Relaxed structures: amorphous Si78Al22 oxynitride with 55% N

A learned potential made each cell by melting and quenching, and DFT then relaxed it at 0 K.

A cell of the glass, with its volume free (Al9N33O26Si31), relaxed in r2SCAN+rVV10:
99
Lattice="10.4795 0 0 0 10.4795 0 0 0 10.4795" pbc="T T T"
N 4.331 1.614 0.034
Al 0.722 3.046 0.119
O 0.481 4.722 0.308
Si 2.735 1.367 0.442
O 2.567 7.95 0.359
O 4.776 4.137 0.543
O 9.825 2.113 0.627
N 5.242 9.13 0.633
Si 9.468 9.04 0.745
Si 1.46 9.074 0.724
Si 5.189 5.698 0.883
N 6.867 5.944 0.907
Al 5.6 2.599 1.079
N 2.249 0.009 1.227
Al 6.959 9.005 1.178
N 8.347 10.322 1.153
O 2.078 2.641 1.346
Si 9.105 1.176 1.658
Si 0.264 5.176 1.846
N 0.222 8.553 1.89
O 9.338 5.954 1.999
Si 7.792 6.398 2.266
N 4.506 5.862 2.456
N 1.495 6.139 2.518
N 7.616 8.064 2.639
O 0.275 3.757 2.72
N 5.769 2.222 2.899
Si 1.635 2.898 2.986
Al 2.467 10.425 3.061
O 9.322 1.343 3.206
Si 2.955 5.553 3.199
Si 1.014 7.678 3.197
N 2.358 8.671 3.447
O 2.764 3.934 3.497
N 7.176 5.644 3.621
N 1.463 1.381 3.728
O 4.099 10.389 3.692
Si 5.407 0.81 3.89
Si 5.47 6.028 3.934
O 6.616 10.18 3.867
Si 6.846 8.582 4.038
N 5.397 7.759 4.333
Si 10.406 1.114 4.449
Si 5.981 3.094 4.448
Si 3.676 8.22 4.441
N 3.264 6.466 4.601
O 0.361 7.285 4.683
N 7.595 3.279 4.925
N 5.262 4.602 4.937
Si 8.041 4.887 4.896
O 9.674 5.032 5.076
O 10.075 10.062 5.052
N 5.191 1.753 5.319
O 7.86 8.401 5.528
O 10.081 2.147 5.602
Si 0.125 6.144 5.847
O 7.848 0.557 6.06
Al 8.417 2.215 6.143
N 3.251 8.485 6.122
Si 8.81 9.79 6.073
O 7.429 5.791 6.153
Si 2.964 6.757 6.253
N 3.563 3.523 6.637
Si 4.863 4.657 6.589
Si 4.147 1.91 6.662
N 1.619 5.715 6.713
Si 8.021 7.123 6.837
O 9.606 6.775 6.975
N 2.831 0.824 7.141
N 4.314 6.195 7.108
Si 2.277 4.264 7.539
Si 2.929 9.503 7.462
O 1.091 3.132 7.577
O 1.399 8.97 7.748
N 9.051 9.163 7.652
N 7.893 2.625 7.822
O 0.149 0.705 7.936
Si 1.473 1.595 7.918
O 5.143 1.998 8.027
N 5.822 4.614 8.191
N 6.926 7.311 8.211
Si 5.407 6.344 8.402
Si 0.062 9.601 8.386
Si 6.79 1.63 8.65
Si 7.378 3.889 8.826
Al 7.61 9.025 8.827
N 3.872 9.298 8.867
N 6.659 0.035 8.977
O 2.974 4.182 9.02
O 8.419 5.05 9.17
Al 4.593 3.384 9.333
O 1.709 1.798 9.62
Al 5.025 10.439 9.806
Al 7.814 6.486 9.908
N 4.7 6.628 9.939
N 6.675 2.77 10
N 0.206 9.417 10.058
Si 4.075 8.221 10.235
N 8.252 8.172 10.39

A cell of the glass, with its volume free (Al9N33O28Si32), relaxed in r2SCAN+rVV10:
102
Lattice="10.5632 0 0 0 10.5632 0 0 0 10.5632" pbc="T T T"
N 1.76 1.021 0.203
Si 7.59 6.834 0.166
N 7.476 8.54 0.283
O 1.935 5.271 0.364
N 6.27 5.694 0.384
Si 8.822 1.664 0.515
Si 6.49 2.162 0.838
O 10.134 4.744 0.763
N 4.981 9.843 1.006
O 9.63 0.422 1.209
N 7.967 2.836 1.374
N 3.129 3.309 1.408
O 8.364 6.177 1.576
Si 2.084 1.794 1.66
Al 6.459 8.87 1.839
Si 2.387 4.894 1.88
Si 5.321 5.934 1.903
N 5.402 1.787 2.123
Al 7.599 4.473 2.082
Si 9.985 5.729 2.122
O 3.675 5.817 2.076
Si 4.531 0.323 2.206
O 0.012 7.261 2.224
O 0.703 2.309 2.308
Si 4.573 3.227 2.624
N 5.789 4.427 2.635
N 5.602 7.429 2.583
Si 9.386 10.295 2.629
N 2.961 0.778 2.739
N 1.082 5.056 2.938
N 7.762 9.731 2.869
O 2.51 8.079 3.164
N 9.084 4.576 3.315
Al 0.135 3.5 3.383
Si 0.909 8.059 3.376
N 0.233 9.628 3.364
O 5.05 9.966 3.496
Al 4.206 8.091 3.594
N 9.203 0.847 4.046
N 3.477 3.109 3.978
Si 7.757 0.018 4.321
Si 2.934 1.461 4.348
Si 0.072 0.139 4.724
Al 1.187 5.574 4.781
N 0.525 7.284 4.901
N 1.297 1.317 4.952
Si 8.843 4.285 5.015
Si 5.146 10.075 5.204
N 0.132 3.971 5.279
O 2.825 5.459 5.287
N 4.499 8.541 5.369
N 4.14 0.882 5.485
O 8.214 2.882 5.542
Si 3.514 4.038 5.461
N 6.848 10.2 5.645
O 7.677 5.222 5.695
O 5.412 6.057 5.773
Si 0.897 2.549 6.144
N 10.191 9.78 6.139
N 5.019 3.581 6.192
Si 0.028 8.088 6.302
N 2.58 2.951 6.514
Si 6.195 4.821 6.462
Si 5.1 7.472 6.495
Si 4.154 2.123 6.733
O 9.149 7.447 6.887
N 10.101 1.836 7.025
Al 7.838 8.921 6.964
Si 8.662 2.769 7.155
O 6.445 7.97 7.236
O 3.937 7.119 7.541
O 1.075 8.084 7.539
Si 10.04 0.169 7.644
O 9.114 4.244 7.668
O 7.444 2.048 7.86
O 4.576 1.56 8.136
O 6.472 4.866 8.089
Al 9.158 5.953 8.062
N 8.624 9.937 8.358
N 0.9 0.446 8.559
Al 6.157 1.556 8.895
N 0.198 6.083 8.988
Si 3.917 6.734 9.087
Si 1.061 7.527 9.074
O 5.955 10.093 9.056
O 8.163 6.478 9.319
N 1.395 3.437 9.404
N 4.171 5.089 9.366
O 3.273 9.796 9.411
Si 0.806 1.874 9.557
Si 5.782 4.628 9.598
O 2.508 7.198 9.628
Si 7.547 9.851 9.74
O 4.937 7.777 9.827
Si 1.737 10.154 9.781
O 9.794 2.158 9.909
Si 0.587 4.835 10.042
Si 4.724 9.376 9.98
N 5.759 2.987 10.106
Al 3.056 3.902 10.092
O 0.785 8.842 10.057
N 7.38 0.88 10.483

A cell of the glass, with its volume free (Al8N32O26Si31), relaxed in r2SCAN+rVV10:
97
Lattice="10.3683 0 0 0 10.3683 0 0 0 10.3683" pbc="T T T"
Si 7.835 0.181 0.037
N 6.334 1.034 0.207
Si 2.471 7.64 0.195
O 0.889 7.422 0.277
N 9.231 1.24 0.375
O 3.448 6.405 0.505
Si 7.164 7.687 0.494
N 5.965 5.213 0.663
N 8.608 6.655 0.656
N 3.668 0.952 0.807
O 8.592 3.994 0.93
Si 2.387 10.295 1.033
N 7.89 9.209 1.136
N 2.755 3.771 1.323
O 2.846 8.772 1.303
Si 4.844 6.265 1.356
Si 10.171 6.93 1.389
N 5.66 7.797 1.422
Si 9.135 2.503 1.621
Al 6.812 3.986 1.828
Si 6.349 1.451 1.911
Al 3.646 2.359 1.997
O 0.38 5.596 2.031
O 5.34 2.775 2.059
O 1.498 0.49 2.271
Al 1.345 4.226 2.323
N 7.686 2.303 2.413
N 0.142 2.825 2.539
N 10.009 8.127 2.641
Si 8.477 8.872 2.718
N 5.811 0.161 2.852
O 4.466 5.884 2.91
Si 5.722 8.746 2.876
N 7.208 7.992 3.546
O 6.808 4.744 3.576
N 3.372 1.495 3.84
Si 1.789 0.568 3.851
O 8.688 10.039 3.876
Si 0.641 8.135 4.021
Si 5.288 5.231 4.121
Si 4.698 0.284 4.156
Si 0.325 2.866 4.228
O 1.386 6.781 4.226
N 4.594 8.893 4.17
O 1.641 9.377 4.285
N 1.818 3.901 4.351
O 4.568 3.852 4.523
Si 3.24 3.009 4.924
O 9.478 3.609 4.874
N 0.894 1.442 4.961
Al 8.013 4.44 4.967
Si 7.166 7.182 5.063
Al 1.671 5.527 5.341
N 8.453 6.176 5.404
N 5.665 6.382 5.375
O 9.92 8.27 5.393
Si 8.629 9.5 5.412
N 5.037 0.481 5.82
Al 5.327 9.026 5.864
O 3.23 5.741 5.992
N 7.221 8.616 6.223
N 9.252 0.261 6.384
O 7.307 3.774 6.381
Si 9.63 6.796 6.428
Al 0.745 0.581 6.596
N 3.477 2.672 6.62
Si 4.513 6.332 6.699
N 0.582 5.853 6.803
Si 3.867 0.997 6.953
N 2.433 10.264 6.995
O 4.363 8.063 7.071
O 9.865 3.601 7.631
Si 8.194 3.617 7.712
O 9.099 7.58 7.752
Si 8.74 0.751 7.868
N 4.837 5.232 7.941
Si 3.758 3.844 7.96
Si 3.37 9.242 8.028
Si 0.602 4.742 8.134
Si 7.698 8.345 8.119
O 7.883 2.061 8.16
O 0.009 0.997 8.301
N 4.435 0.198 8.458
N 2.2 4.308 8.598
N 8.043 9.891 8.808
N 7.772 4.78 8.854
O 2.785 8.194 9.065
Al 6.161 5.565 9.199
N 6.697 7.492 9.182
N 4.07 2.787 9.323
O 10.328 5.181 9.575
Si 4.72 1.217 9.839
Si 0.344 1.134 9.911
O 1.175 2.463 10.096
Si 2.547 3.373 10.06
Si 8.802 5.171 10.128
O 1.3 10.233 10.184

A cell of the glass, with its volume free (Al9N33O28Si32), relaxed in r2SCAN+rVV10:
102
Lattice="10.4859 0 0 0 10.4859 0 0 0 10.4859" pbc="T T T"
Al 5.505 9.308 0.073
Si 4.538 1.573 0.328
Si 7.042 2.839 0.313
N 0.262 2.65 0.378
O 3.037 1.975 0.599
Si 8.378 7.764 0.651
N 5.44 2.965 0.847
O 9.607 5.217 0.82
Si 0.037 9.779 0.806
Al 0.546 6.434 1.011
N 10.072 8.117 0.959
N 7.135 8.908 1.19
Si 7.601 0.096 1.269
N 4.992 0.183 1.341
N 8.307 3.191 1.385
N 9.268 0.283 1.502
Si 9.643 2.085 1.548
Si 4.098 5.937 1.51
O 2.503 6.641 1.539
O 1.345 0.026 1.607
Si 8.248 4.824 2.132
N 8.036 6.718 2.101
O 5.016 7.169 2.082
Si 5.383 3.618 2.391
O 6.671 4.613 2.587
N 4.133 4.707 2.742
Al 6.511 7.764 2.719
O 7.158 0.52 2.864
Si 5.442 0.697 2.9
O 1.25 4.029 3.045
N 0.491 6.543 2.978
Si 1.994 0.05 3.147
N 10.13 1.914 3.144
Si 2.104 7.202 3.094
O 2.449 1.643 3.178
O 5.287 2.271 3.278
Al 9.367 7.439 3.31
N 1.911 8.816 3.351
O 9.154 4.726 3.48
Al 9.068 0.497 3.748
Si 1.113 2.518 3.657
Si 0.219 5.044 3.785
N 4.605 0.025 4.246
O 3.11 6.564 4.17
N 9.491 9.113 4.161
Si 3.98 5.192 4.411
N 6.563 8.482 4.592
N 1.237 0.139 4.711
Si 0.735 9.034 4.717
O 8.933 6.993 5.179
O 3.073 4.214 5.316
O 8.613 0.963 5.356
N 1.026 2.679 5.372
N 0.533 5.235 5.395
N 5.361 5.321 5.441
Si 5.211 9.307 5.409
Si 4.577 1.148 5.629
Si 8.073 8.404 5.582
O 5.377 2.529 5.709
Si 1.369 1.194 6.002
Si 1.607 4.12 6.011
N 1.17 7.99 5.966
Al 10.372 6.669 6.224
O 4.226 8.025 6.155
O 3.065 1.363 6.341
Si 5.708 3.934 6.423
Al 5.567 6.734 6.591
N 5.183 10.444 6.682
O 7.323 4.016 6.831
Si 8.947 0.569 6.876
O 7.153 7.517 6.904
Si 2.565 8.107 6.991
N 8.567 9.34 7.015
N 0.208 0.667 7.148
O 1.704 4.317 7.63
O 4.862 3.873 7.846
N 2.522 9.573 7.757
N 7.889 1.546 7.926
O 0.006 6.396 7.919
Al 3.756 0.467 7.986
Si 7.956 3.305 8.17
N 2.683 6.841 8.221
Si 7.648 8.454 8.248
Si 1.388 5.73 8.391
N 5.451 6.343 8.355
Si 1.202 10.475 8.366
O 2.218 1.287 8.751
O 9.429 3.837 8.76
Si 6.659 0.709 8.915
N 6.63 9.506 9.024
Si 5.443 4.784 9.108
N 4.975 1.09 9.215
Si 4.123 6.87 9.26
N 6.928 3.887 9.443
O 8.212 7.487 9.515
N 0.455 10.324 9.811
O 1.025 5.274 9.98
O 4.221 8.263 10.054
Si 10.213 4.083 10.178
Al 1.564 1.418 10.429
N 4.322 5.477 10.359
N 7.298 1.179 10.481

A cell of the glass, with its volume free (Al9N33O26Si31), relaxed in r2SCAN+rVV10:
99
Lattice="10.5091 0 0 0 10.5091 0 0 0 10.5091" pbc="T T T"
O 6.299 0.961 0.144
N 5.465 3.518 0.052
N 8.317 7.974 0.146
N 3.392 9.541 0.238
Si 3.944 7.95 0.628
Si 8.722 9.423 0.834
O 7.866 3.208 0.894
N 5.669 7.848 0.906
O 3.926 1.516 1.044
N 10.255 4.01 1.016
Al 10.082 7.429 0.966
Si 9.317 2.552 1.072
N 1.442 0.78 1.294
Si 3.059 0.245 1.494
N 10.216 9.281 1.53
Si 6.386 3.393 1.575
Si 6.319 0.668 1.713
N 7.596 10.065 1.783
O 3.163 7.536 1.996
Si 6.449 8.763 2.115
Si 0.187 0.246 2.31
N 9.631 1.623 2.472
O 6.211 4.684 2.533
Si 10.469 4.827 2.495
N 10.339 6.491 2.507
N 5.366 9.993 2.527
N 6.337 2.065 2.689
O 1.382 4.38 3.144
O 7.102 7.881 3.247
N 3.039 10.26 3.263
O 9.262 3.959 3.574
Al 2.986 8.192 3.581
O 0.631 0.227 3.921
Si 9.483 2.257 4.049
O 2.59 2.287 4.134
Si 6.328 4.988 4.14
Si 4.7 10.13 4.057
Al 0.15 7.104 4.255
Si 2.146 0.734 4.389
Si 6.517 1.922 4.434
Si 1.709 3.609 4.514
N 7.777 5.82 4.519
O 5.104 6.014 4.474
Si 7.804 7.534 4.672
N 4.333 8.624 4.742
N 8.217 1.488 4.897
O 0.307 2.75 4.947
N 9.358 8.205 4.908
N 1.888 7.527 5.01
N 5.353 0.793 5.09
N 6.401 3.543 5.099
Si 9.027 4.905 5.11
O 10.454 5.614 5.192
Si 5.133 7.316 5.483
N 2.452 4.645 5.69
N 6.671 7.786 5.915
N 2.541 0.342 6.019
Si 2.408 6.293 6.206
Al 2.339 8.995 6.31
N 8.749 4.035 6.506
Si 9.639 8.742 6.535
O 4.193 2.81 6.645
Si 8.434 0.95 6.652
Al 4.299 1.101 6.699
Si 7.145 3.46 6.689
N 4.042 6.874 6.768
O 0.629 9.377 6.77
N 8.36 9.801 6.989
Si 2.941 3.661 7.051
O 7.153 1.901 7.222
Al 1.015 0.754 7.289
N 9.881 1.515 7.275
O 1.553 2.81 7.277
Al 10.268 3.271 7.312
Al 7.44 8.279 7.477
N 9.25 7.395 7.598
N 1.578 6.462 7.766
O 6.37 4.28 7.916
O 3.355 8.998 7.949
Si 4.456 7.697 8.248
O 3.374 4.586 8.334
Si 10.444 6.527 8.402
N 4.258 0.871 8.575
O 10.378 4.639 8.719
N 6.087 8.002 8.672
N 1.524 0.245 9.013
Si 2.636 5.851 9.08
Si 3.146 10.24 9.146
Si 6.172 4.506 9.471
N 3.758 6.983 9.661
O 1.367 2.755 9.857
O 0.173 6.912 9.948
O 6.912 5.795 10.005
Al 4.873 1.762 10.06
Si 0.919 1.23 10.223
Si 0.71 4.187 10.151
Si 6.756 7.438 10.167
O 9.762 1.465 10.414
O 1.938 5.196 10.382

A cell of the glass, with its volume free (Al9N33O28Si32), relaxed in r2SCAN+rVV10:
102
Lattice="10.6789 0 0 0 10.6789 0 0 0 10.6789" pbc="T T T"
O 9.423 6.078 0.045
O 3.786 7.092 0.054
O 6.457 1.181 0.161
O 5.456 3.542 0.162
O 1.317 2.886 0.287
Si 2.675 1.924 0.483
O 1.806 0.594 0.686
Si 1.442 9.819 1.188
N 7.026 6.621 1.272
Si 8.606 5.972 1.421
O 1.367 7.063 1.371
Si 6.378 8.385 1.445
Si 7.148 0.932 1.6
O 8.77 1.049 1.733
N 3.604 2.482 1.792
Si 5.115 3.333 1.818
O 8.504 4.357 1.905
N 10.601 9.652 1.884
N 4.776 4.973 2.176
N 6.892 9.949 2.155
N 2.631 9.286 2.294
N 6.552 2.465 2.497
Si 6.075 6.12 2.638
O 9.367 6.778 2.56
Si 9.681 0.088 2.723
Si 1.973 7.702 2.8
N 5.626 7.769 2.909
Al 10.044 8.222 3.084
Si 7.714 3.772 3.206
N 3.126 6.732 3.284
Si 3.117 2.528 3.461
O 4.821 0.209 3.555
Si 3.333 10.234 3.61
Si 3.63 5.242 3.676
N 2.358 1.018 3.839
N 6.926 5.133 3.848
N 8.956 9.513 3.873
Si 7.238 9.757 3.854
N 10.188 1.173 3.987
N 2.439 3.998 4.022
O 4.6 2.821 4.11
N 0.849 7.924 4.086
O 7.453 0.769 4.223
Al 5.781 1.564 4.167
Al 4.382 7.648 4.306
O 8.399 3.059 4.524
Si 0.984 1.004 4.831
N 4.642 5.864 4.936
N 3.303 9.104 4.923
Si 8.795 1.543 4.993
N 6.388 9.246 5.243
Si 6.174 5.369 5.416
Si 1.719 8.607 5.398
O 0.793 10.115 5.521
Al 9.627 9.75 5.681
Al 2.272 3.747 5.848
O 5.921 1.554 5.991
N 1.187 2.122 6.084
N 9.041 0.71 6.46
N 6.782 6.578 6.475
Si 7.084 8.22 6.465
N 8.766 8.41 6.487
Al 5.716 10.41 6.583
N 6.303 4.217 6.69
Si 5.389 2.825 6.998
N 3.745 3.246 7.01
N 1.623 7.981 6.977
N 1.89 5.048 7.162
O 4.431 0.437 7.458
Si 1.125 1.609 7.661
Si 1.202 6.483 7.703
N 6.239 9.025 7.809
Si 6.573 5.548 7.859
Si 9.481 8.119 7.986
N 10.194 6.562 8.094
O 2.013 0.278 8.194
Si 9.381 0.32 8.175
Si 2.908 4.12 8.184
N 10.379 9.574 8.225
O 5.969 2.391 8.497
Al 1.504 9.178 8.473
O 1.737 2.863 8.573
N 10.427 1.574 8.725
O 7.919 5.133 8.697
Si 3.604 0.168 8.753
N 5.429 6.186 8.938
O 3.538 9.215 8.969
O 8.033 10.675 9.056
Si 9.384 5.538 9.206
O 8.342 8.073 9.174
Si 7.195 9.242 9.244
O 1.763 6.721 9.26
Al 4.929 7.967 9.288
O 10.245 4.175 9.374
Si 0.397 2.884 9.635
O 3.325 4.459 9.683
N 3.853 1.409 9.944
Si 5.451 2.111 9.968
Al 4.615 5.421 10.39
O 1.578 8.916 10.423
N 6.086 8.865 10.484
Si 2.167 7.339 10.669
